Relaxed structures from a DFT study of EtCOOH adsorbed on Ir(111), with a quarter layer of O in fcc hollows (2×2)

They can include metastable forms and reference structures, such as a clean host or a free molecule. Learned potentials proposed many of the starting structures, and made any amorphous part.

A slab (C3H6Ir64O6), relaxed in r2SCAN+rVV10 with the first 32 atoms held:
79
Lattice="10.8437 0 0 -5.4218 9.3909 0 0 0 29" pbc="T T F"
Ir 0 1.565 5
Ir 2.711 1.565 5
Ir 5.422 1.565 5
Ir 8.133 1.565 5
Ir -1.355 3.913 5
Ir 1.355 3.913 5
Ir 4.066 3.913 5
Ir 6.777 3.913 5
Ir -2.711 6.261 5
Ir 0 6.261 5
Ir 2.711 6.261 5
Ir 5.422 6.261 5
Ir -4.066 8.608 5
Ir -1.355 8.608 5
Ir 1.355 8.608 5
Ir 4.066 8.608 5
Ir 1.355 0.783 7.213
Ir 4.066 0.783 7.213
Ir 6.777 0.783 7.213
Ir 9.488 0.783 7.213
Ir 0 3.13 7.213
Ir 2.711 3.13 7.213
Ir 5.422 3.13 7.213
Ir 8.133 3.13 7.213
Ir -1.355 5.478 7.213
Ir 1.355 5.478 7.213
Ir 4.066 5.478 7.213
Ir 6.777 5.478 7.213
Ir -2.711 7.826 7.213
Ir 0 7.826 7.213
Ir 2.711 7.826 7.213
Ir 5.422 7.826 7.213
Ir 1.359 2.346 9.402
Ir 4.071 2.35 9.382
Ir 6.781 2.344 9.397
Ir -1.352 2.351 9.379
Ir -2.703 4.691 9.379
Ir -0.001 4.691 9.379
Ir 2.718 4.691 9.374
Ir 5.422 4.693 9.382
Ir -4.064 7.045 9.383
Ir -1.35 7.042 9.397
Ir 4.066 7.043 9.403
Ir 1.358 7.051 9.404
Ir -5.414 9.387 9.375
Ir -2.71 9.386 9.382
Ir 0.012 9.384 9.396
Ir 2.706 9.385 9.404
Ir 0.053 1.595 11.633
Ir 2.65 1.601 11.634
Ir 5.477 1.618 11.623
Ir 8.079 1.613 11.624
Ir -1.353 3.912 11.559
Ir 1.356 3.852 11.633
Ir 4.066 3.912 11.559
Ir 6.778 3.855 11.631
Ir -2.66 6.29 11.631
Ir -0.067 6.284 11.624
Ir 2.774 6.274 11.623
Ir 5.374 6.289 11.634
Ir -1.373 8.535 11.624
Ir 4.088 8.548 11.622
Ir -4.064 8.61 11.559
Ir 1.362 8.605 11.629
O 4.073 0.78 12.825
O 9.478 0.791 12.847
O 1.344 5.482 12.847
O 6.782 5.476 12.849
H 3.176 7.52 13.734
O 1.152 8.745 13.729
O 2.915 7.698 14.679
C 1.8 8.373 14.718
H 5.589 1.071 15.57
H -0.78 8.985 15.584
C 5.448 0.124 16.091
C 1.304 8.695 16.09
H 1.181 7.739 16.61
H 2.123 9.205 16.608
H 5.137 0.332 17.114

A slab (C3H6Ir64O6), relaxed in r2SCAN+rVV10 with the first 32 atoms held:
79
Lattice="10.8437 0 0 -5.4218 9.3909 0 0 0 29" pbc="T T F"
Ir 0 1.565 5
Ir 2.711 1.565 5
Ir 5.422 1.565 5
Ir 8.133 1.565 5
Ir -1.355 3.913 5
Ir 1.355 3.913 5
Ir 4.066 3.913 5
Ir 6.777 3.913 5
Ir -2.711 6.261 5
Ir 0 6.261 5
Ir 2.711 6.261 5
Ir 5.422 6.261 5
Ir -4.066 8.608 5
Ir -1.355 8.608 5
Ir 1.355 8.608 5
Ir 4.066 8.608 5
Ir 1.355 0.783 7.213
Ir 4.066 0.783 7.213
Ir 6.777 0.783 7.213
Ir 9.488 0.783 7.213
Ir 0 3.13 7.213
Ir 2.711 3.13 7.213
Ir 5.422 3.13 7.213
Ir 8.133 3.13 7.213
Ir -1.355 5.478 7.213
Ir 1.355 5.478 7.213
Ir 4.066 5.478 7.213
Ir 6.777 5.478 7.213
Ir -2.711 7.826 7.213
Ir 0 7.826 7.213
Ir 2.711 7.826 7.213
Ir 5.422 7.826 7.213
Ir 1.361 2.346 9.401
Ir 4.071 2.349 9.38
Ir 6.781 2.344 9.396
Ir -1.351 2.351 9.38
Ir -2.702 4.692 9.38
Ir 0 4.69 9.377
Ir 2.719 4.692 9.376
Ir 5.423 4.693 9.382
Ir -4.061 7.044 9.383
Ir -1.348 7.043 9.402
Ir 4.068 7.043 9.398
Ir 1.359 7.051 9.404
Ir -5.414 9.386 9.377
Ir -2.71 9.386 9.379
Ir 0.012 9.384 9.396
Ir 2.706 9.385 9.402
Ir 0.061 1.599 11.634
Ir 2.658 1.598 11.634
Ir 5.475 1.616 11.624
Ir 8.078 1.616 11.621
Ir -1.351 3.911 11.561
Ir 1.358 3.852 11.633
Ir 4.068 3.913 11.557
Ir 6.779 3.855 11.631
Ir -2.663 6.288 11.631
Ir -0.064 6.278 11.624
Ir 2.776 6.28 11.624
Ir 5.369 6.292 11.635
Ir -1.376 8.544 11.623
Ir 4.084 8.54 11.622
Ir -4.065 8.61 11.559
Ir 1.354 8.606 11.628
O 4.078 0.788 12.844
O 9.481 0.781 12.828
O 1.363 5.481 12.847
O 6.775 5.476 12.848
H -0.435 7.472 13.742
O 1.541 8.772 13.73
O -0.199 7.694 14.685
C 0.887 8.415 14.719
H 7.756 1.262 15.531
H 3.397 9.257 15.594
C 7.967 0.343 16.078
C 1.335 8.817 16.087
H 1.526 7.889 16.637
H 0.471 9.274 16.578
H 8.246 0.604 17.098

A slab (C3H6Ir64O6), relaxed in r2SCAN+rVV10 with the first 32 atoms held:
79
Lattice="10.8437 0 0 -5.4218 9.3909 0 0 0 29" pbc="T T F"
Ir 0 1.565 5
Ir 2.711 1.565 5
Ir 5.422 1.565 5
Ir 8.133 1.565 5
Ir -1.355 3.913 5
Ir 1.355 3.913 5
Ir 4.066 3.913 5
Ir 6.777 3.913 5
Ir -2.711 6.261 5
Ir 0 6.261 5
Ir 2.711 6.261 5
Ir 5.422 6.261 5
Ir -4.066 8.608 5
Ir -1.355 8.608 5
Ir 1.355 8.608 5
Ir 4.066 8.608 5
Ir 1.355 0.783 7.213
Ir 4.066 0.783 7.213
Ir 6.777 0.783 7.213
Ir 9.488 0.783 7.213
Ir 0 3.13 7.213
Ir 2.711 3.13 7.213
Ir 5.422 3.13 7.213
Ir 8.133 3.13 7.213
Ir -1.355 5.478 7.213
Ir 1.355 5.478 7.213
Ir 4.066 5.478 7.213
Ir 6.777 5.478 7.213
Ir -2.711 7.826 7.213
Ir 0 7.826 7.213
Ir 2.711 7.826 7.213
Ir 5.422 7.826 7.213
Ir 1.356 2.343 9.408
Ir 4.071 2.349 9.383
Ir 6.782 2.343 9.399
Ir -1.352 2.35 9.379
Ir -2.704 4.691 9.38
Ir 0 4.69 9.379
Ir 2.719 4.691 9.377
Ir 5.423 4.692 9.383
Ir -4.063 7.044 9.382
Ir -1.35 7.042 9.396
Ir 1.358 7.049 9.402
Ir 4.067 7.043 9.4
Ir -5.415 9.386 9.375
Ir -2.71 9.386 9.38
Ir 0.01 9.384 9.395
Ir 2.703 9.383 9.406
Ir 0.056 1.596 11.624
Ir 2.657 1.596 11.637
Ir 5.472 1.615 11.629
Ir 8.079 1.615 11.611
Ir -1.351 3.909 11.561
Ir 1.358 3.853 11.636
Ir 4.067 3.911 11.559
Ir 6.778 3.855 11.632
Ir -2.657 6.29 11.633
Ir -0.067 6.284 11.619
Ir 2.775 6.274 11.626
Ir 5.37 6.289 11.635
Ir -1.371 8.537 11.621
Ir 4.086 8.538 11.61
Ir -4.066 8.61 11.559
Ir 1.372 8.614 11.624
O 4.075 0.775 12.836
O 1.351 5.488 12.842
O 6.778 5.477 12.845
O 9.474 0.776 12.868
O 1.127 8.471 13.716
H 8.65 0.27 14.14
C 1.656 8.73 14.804
O 2.776 9.365 14.984
H -0.066 6.584 15.234
H -1.018 8.065 15.243
C -0.289 7.484 15.809
C 0.972 8.291 16.062
H 1.711 7.734 16.646
H 0.768 9.199 16.639
H -0.742 7.188 16.755

A slab (C3H6Ir64O6), relaxed in r2SCAN+rVV10 with the first 32 atoms held:
79
Lattice="10.8437 0 0 -5.4218 9.3909 0 0 0 29" pbc="T T F"
Ir 0 1.565 5
Ir 2.711 1.565 5
Ir 5.422 1.565 5
Ir 8.133 1.565 5
Ir -1.355 3.913 5
Ir 1.355 3.913 5
Ir 4.066 3.913 5
Ir 6.777 3.913 5
Ir -2.711 6.261 5
Ir 0 6.261 5
Ir 2.711 6.261 5
Ir 5.422 6.261 5
Ir -4.066 8.608 5
Ir -1.355 8.608 5
Ir 1.355 8.608 5
Ir 4.066 8.608 5
Ir 1.355 0.783 7.213
Ir 4.066 0.783 7.213
Ir 6.777 0.783 7.213
Ir 9.488 0.783 7.213
Ir 0 3.13 7.213
Ir 2.711 3.13 7.213
Ir 5.422 3.13 7.213
Ir 8.133 3.13 7.213
Ir -1.355 5.478 7.213
Ir 1.355 5.478 7.213
Ir 4.066 5.478 7.213
Ir 6.777 5.478 7.213
Ir -2.711 7.826 7.213
Ir 0 7.826 7.213
Ir 2.711 7.826 7.213
Ir 5.422 7.826 7.213
Ir 0.01 0.006 9.372
Ir 2.715 0 9.378
Ir 8.137 -0.001 9.374
Ir 4.066 2.349 9.385
Ir 6.779 2.346 9.397
Ir -1.354 2.365 9.414
Ir 1.356 2.354 9.43
Ir -2.702 4.691 9.393
Ir -0.023 4.682 9.447
Ir 2.701 4.684 9.394
Ir 5.423 4.691 9.374
Ir -4.054 7.043 9.376
Ir -1.347 7.037 9.432
Ir 1.346 7.038 9.398
Ir 4.082 7.048 9.396
Ir 0.005 9.385 9.381
Ir 2.761 6.29 11.529
Ir 0.048 1.548 11.615
Ir 2.677 1.576 11.629
Ir 5.461 1.583 11.634
Ir 8.057 1.569 11.624
Ir 6.738 3.846 11.612
Ir -1.372 3.9 11.628
Ir 1.372 3.912 11.605
Ir 4.044 3.934 11.555
Ir -2.698 6.312 11.609
Ir 0.019 6.276 11.602
Ir 5.394 6.289 11.628
Ir -4.061 8.607 11.562
Ir -1.358 8.576 11.623
Ir 1.365 8.578 11.556
Ir 4.085 8.569 11.628
O 4.08 0.79 12.878
O 9.467 0.789 12.86
O 6.784 5.449 12.872
O -1.496 3.84 13.59
O 1.308 4.149 13.654
O 0.187 6.112 13.661
H -2.296 4.307 13.869
C 0.691 5.094 14.229
C 0.613 5.047 15.728
H -0.13 3.027 15.872
H 1.619 3.155 16.045
H -0.302 5.567 16.015
H 1.444 5.657 16.101
C 0.673 3.635 16.29
H 0.567 3.66 17.374

A slab (C3H6Ir64O6), relaxed in rev-vdW-DF2 with the first 32 atoms held:
79
Lattice="10.9141 0 0 -5.4571 9.4519 0 0 0 29.1885" pbc="T T F"
Ir 0 1.575 5.033
Ir 2.729 1.575 5.033
Ir 5.457 1.575 5.033
Ir 8.186 1.575 5.033
Ir -1.364 3.938 5.033
Ir 1.364 3.938 5.033
Ir 4.092 3.938 5.033
Ir 6.821 3.938 5.033
Ir -2.729 6.302 5.033
Ir 0 6.302 5.033
Ir 2.729 6.302 5.033
Ir 5.457 6.302 5.033
Ir -4.092 8.664 5.033
Ir -1.364 8.664 5.033
Ir 1.364 8.664 5.033
Ir 4.092 8.664 5.033
Ir 1.364 0.788 7.26
Ir 4.092 0.788 7.26
Ir 6.821 0.788 7.26
Ir 9.55 0.788 7.26
Ir 0 3.15 7.26
Ir 2.729 3.15 7.26
Ir 5.457 3.15 7.26
Ir 8.186 3.15 7.26
Ir -1.364 5.514 7.26
Ir 1.364 5.514 7.26
Ir 4.092 5.514 7.26
Ir 6.821 5.514 7.26
Ir -2.729 7.877 7.26
Ir 0 7.877 7.26
Ir 2.729 7.877 7.26
Ir 5.457 7.877 7.26
Ir 4.096 2.363 9.444
Ir 2.734 4.722 9.436
Ir 5.459 4.722 9.442
Ir -4.089 7.09 9.444
Ir 1.367 7.091 9.44
Ir -5.451 9.449 9.439
Ir -2.727 9.449 9.444
Ir 0.006 9.449 9.441
Ir 2.729 9.448 9.44
Ir -1.362 2.37 9.464
Ir 1.365 2.363 9.467
Ir 6.826 2.362 9.463
Ir -2.719 4.72 9.457
Ir -0.009 4.718 9.467
Ir -1.361 7.085 9.466
Ir 4.093 7.085 9.476
Ir 4.093 3.94 11.633
Ir -4.092 8.663 11.634
Ir 1.369 8.661 11.635
Ir 0.059 1.586 11.699
Ir 2.682 1.602 11.709
Ir 5.507 1.603 11.705
Ir 8.124 1.595 11.691
Ir -1.345 3.946 11.702
Ir 1.385 3.874 11.68
Ir 6.805 3.875 11.693
Ir -2.685 6.349 11.701
Ir -0.048 6.35 11.68
Ir 2.779 6.33 11.695
Ir 5.409 6.33 11.71
Ir -1.364 8.612 11.704
Ir 4.095 8.611 11.708
O 4.095 0.787 12.938
O 9.545 0.798 12.937
O 6.831 5.506 12.933
O 1.348 5.505 12.961
O -1.587 3.815 13.813
H 0.53 5.028 14.239
C -1.071 4.109 14.909
O 0.054 4.753 15.093
H 7.976 2.057 15.356
H 7.119 3.61 15.374
C 7.821 2.977 15.935
C -1.775 3.702 16.174
H -1.063 3.083 16.747
H -1.911 4.619 16.772
H 7.358 2.71 16.894

A slab (C3H6Ir64O6), relaxed in vdW-DF2 with the first 32 atoms held:
79
Lattice="11.2731 0 0 -5.6365 9.7628 0 0 0 30.1484" pbc="T T F"
Ir 0 1.627 5.198
Ir 2.818 1.627 5.198
Ir 5.637 1.627 5.198
Ir 8.455 1.627 5.198
Ir -1.409 4.068 5.198
Ir 1.409 4.068 5.198
Ir 4.227 4.068 5.198
Ir 7.045 4.068 5.198
Ir -2.818 6.509 5.198
Ir 0 6.509 5.198
Ir 2.818 6.509 5.198
Ir 5.637 6.509 5.198
Ir -4.227 8.949 5.198
Ir -1.409 8.949 5.198
Ir 1.409 8.949 5.198
Ir 4.227 8.949 5.198
Ir 1.409 0.814 7.499
Ir 4.227 0.814 7.499
Ir 7.045 0.814 7.499
Ir 9.864 0.814 7.499
Ir 0 3.254 7.499
Ir 2.818 3.254 7.499
Ir 5.637 3.254 7.499
Ir 8.455 3.254 7.499
Ir -1.409 5.695 7.499
Ir 1.409 5.695 7.499
Ir 4.227 5.695 7.499
Ir 7.045 5.695 7.499
Ir -2.818 8.136 7.499
Ir 0 8.136 7.499
Ir 2.818 8.136 7.499
Ir 5.637 8.136 7.499
Ir 4.23 2.441 9.743
Ir 2.825 4.877 9.736
Ir 5.638 4.879 9.743
Ir -4.225 7.322 9.745
Ir 1.411 7.324 9.74
Ir -5.63 9.759 9.739
Ir -2.818 9.761 9.744
Ir 0.008 9.759 9.739
Ir 2.818 9.76 9.741
Ir -1.408 2.447 9.768
Ir 1.408 2.441 9.765
Ir 7.048 2.442 9.766
Ir -2.806 4.875 9.759
Ir -0.007 4.877 9.769
Ir -1.41 7.321 9.763
Ir 4.226 7.32 9.775
Ir 4.231 4.069 12.004
Ir -4.228 8.946 12.004
Ir 1.416 8.946 12.006
Ir 0.109 1.665 12.104
Ir 2.736 1.674 12.113
Ir 5.719 1.673 12.113
Ir 8.344 1.675 12.096
Ir 1.437 3.951 12.084
Ir 7.03 3.953 12.098
Ir -1.384 4.078 12.065
Ir -2.729 6.586 12.105
Ir -0.095 6.593 12.084
Ir 2.906 6.558 12.114
Ir 5.532 6.564 12.118
Ir 4.224 8.84 12.118
Ir -1.408 8.863 12.11
O 9.862 0.825 13.239
O 7.054 5.691 13.236
O 4.226 0.815 13.277
O 1.382 5.682 13.276
O -1.587 3.974 14.31
H 0.515 5.201 14.71
C -1.082 4.296 15.399
O 0.061 4.961 15.565
H 7.463 3.808 15.947
H 8.312 2.262 15.966
C 8.169 3.196 16.51
C -1.768 3.932 16.703
H -1.058 3.331 17.281
H -1.898 4.862 17.266
H 7.731 2.967 17.482

A slab (C3H6Ir64O6), relaxed in rev-vdW-DF2 with the first 32 atoms held:
79
Lattice="10.9141 0 0 -5.4571 9.4519 0 0 0 29.1885" pbc="T T F"
Ir 0 1.575 5.033
Ir 2.729 1.575 5.033
Ir 5.457 1.575 5.033
Ir 8.186 1.575 5.033
Ir -1.364 3.938 5.033
Ir 1.364 3.938 5.033
Ir 4.092 3.938 5.033
Ir 6.821 3.938 5.033
Ir -2.729 6.302 5.033
Ir 0 6.302 5.033
Ir 2.729 6.302 5.033
Ir 5.457 6.302 5.033
Ir -4.092 8.664 5.033
Ir -1.364 8.664 5.033
Ir 1.364 8.664 5.033
Ir 4.092 8.664 5.033
Ir 1.364 0.788 7.26
Ir 4.092 0.788 7.26
Ir 6.821 0.788 7.26
Ir 9.55 0.788 7.26
Ir 0 3.15 7.26
Ir 2.729 3.15 7.26
Ir 5.457 3.15 7.26
Ir 8.186 3.15 7.26
Ir -1.364 5.514 7.26
Ir 1.364 5.514 7.26
Ir 4.092 5.514 7.26
Ir 6.821 5.514 7.26
Ir -2.729 7.877 7.26
Ir 0 7.877 7.26
Ir 2.729 7.877 7.26
Ir 5.457 7.877 7.26
Ir 0.009 0.007 9.434
Ir 2.732 0.001 9.44
Ir 8.189 0 9.435
Ir 4.091 2.364 9.446
Ir 5.457 4.723 9.435
Ir -4.081 7.089 9.438
Ir 0.003 9.447 9.442
Ir -1.364 2.383 9.475
Ir 1.364 2.37 9.495
Ir 6.822 2.361 9.463
Ir -2.72 4.721 9.454
Ir -0.024 4.713 9.51
Ir 2.716 4.715 9.454
Ir -1.357 7.083 9.497
Ir 1.354 7.082 9.457
Ir 4.109 7.095 9.459
Ir 4.071 3.96 11.628
Ir 2.778 6.33 11.604
Ir 1.374 8.635 11.629
Ir -4.088 8.664 11.636
Ir 0.044 1.556 11.687
Ir 2.698 1.585 11.702
Ir 5.494 1.593 11.706
Ir 8.114 1.575 11.695
Ir -1.381 3.925 11.706
Ir 1.383 3.939 11.682
Ir 6.78 3.877 11.683
Ir 0.02 6.318 11.679
Ir 5.431 6.328 11.7
Ir -2.72 6.352 11.68
Ir -1.367 8.636 11.694
Ir 4.109 8.627 11.701
O 4.108 0.796 12.968
O 9.53 0.792 12.951
O 6.829 5.485 12.963
O -1.509 3.87 13.678
O 1.324 4.182 13.744
O 0.193 6.157 13.75
H -2.329 4.326 13.958
C 0.715 5.141 14.323
C 0.673 5.114 15.831
H -0.11 3.101 16.038
H 1.66 3.199 16.146
H -0.232 5.658 16.138
H 1.531 5.719 16.177
C 0.725 3.706 16.416
H 0.659 3.753 17.512

A slab (C3H6Ir64O6), relaxed in vdW-DF2 with the first 32 atoms held:
79
Lattice="11.2731 0 0 -5.6365 9.7628 0 0 0 30.1484" pbc="T T F"
Ir 0 1.627 5.198
Ir 2.818 1.627 5.198
Ir 5.637 1.627 5.198
Ir 8.455 1.627 5.198
Ir -1.409 4.068 5.198
Ir 1.409 4.068 5.198
Ir 4.227 4.068 5.198
Ir 7.045 4.068 5.198
Ir -2.818 6.509 5.198
Ir 0 6.509 5.198
Ir 2.818 6.509 5.198
Ir 5.637 6.509 5.198
Ir -4.227 8.949 5.198
Ir -1.409 8.949 5.198
Ir 1.409 8.949 5.198
Ir 4.227 8.949 5.198
Ir 1.409 0.814 7.499
Ir 4.227 0.814 7.499
Ir 7.045 0.814 7.499
Ir 9.864 0.814 7.499
Ir 0 3.254 7.499
Ir 2.818 3.254 7.499
Ir 5.637 3.254 7.499
Ir 8.455 3.254 7.499
Ir -1.409 5.695 7.499
Ir 1.409 5.695 7.499
Ir 4.227 5.695 7.499
Ir 7.045 5.695 7.499
Ir -2.818 8.136 7.499
Ir 0 8.136 7.499
Ir 2.818 8.136 7.499
Ir 5.637 8.136 7.499
Ir 0.012 0.012 9.736
Ir 2.821 0.003 9.74
Ir 8.459 0.004 9.737
Ir 4.223 2.441 9.744
Ir 2.803 4.869 9.75
Ir 5.639 4.879 9.736
Ir -4.212 7.322 9.741
Ir 0.003 9.757 9.74
Ir 7.04 2.439 9.767
Ir -1.413 2.462 9.788
Ir 1.405 2.454 9.808
Ir -2.812 4.876 9.76
Ir -0.036 4.865 9.819
Ir -1.401 7.316 9.805
Ir 1.394 7.315 9.755
Ir 4.247 7.335 9.759
Ir 4.199 4.096 11.997
Ir 2.874 6.542 11.972
Ir -4.22 8.948 12.01
Ir 1.424 8.913 12
Ir 0.099 1.63 12.094
Ir 8.315 1.65 12.101
Ir 2.745 1.664 12.111
Ir 5.686 1.655 12.112
Ir 6.987 3.946 12.093
Ir -1.433 4.048 12.087
Ir 1.43 4.069 12.066
Ir 0.021 6.532 12.062
Ir -2.761 6.597 12.088
Ir 5.556 6.564 12.11
Ir -1.409 8.875 12.103
Ir 4.245 8.853 12.106
O 9.83 0.823 13.25
O 4.232 0.817 13.313
O 7.051 5.662 13.265
O -1.553 3.991 14.107
O 1.381 4.368 14.195
O 0.235 6.347 14.201
H -2.374 4.42 14.409
C 0.774 5.334 14.778
C 0.739 5.313 16.301
H -0.306 3.414 16.521
H 1.451 3.272 16.616
H 1.671 5.779 16.642
H -0.077 5.962 16.618
C 0.6 3.895 16.891
H 0.549 3.954 17.979
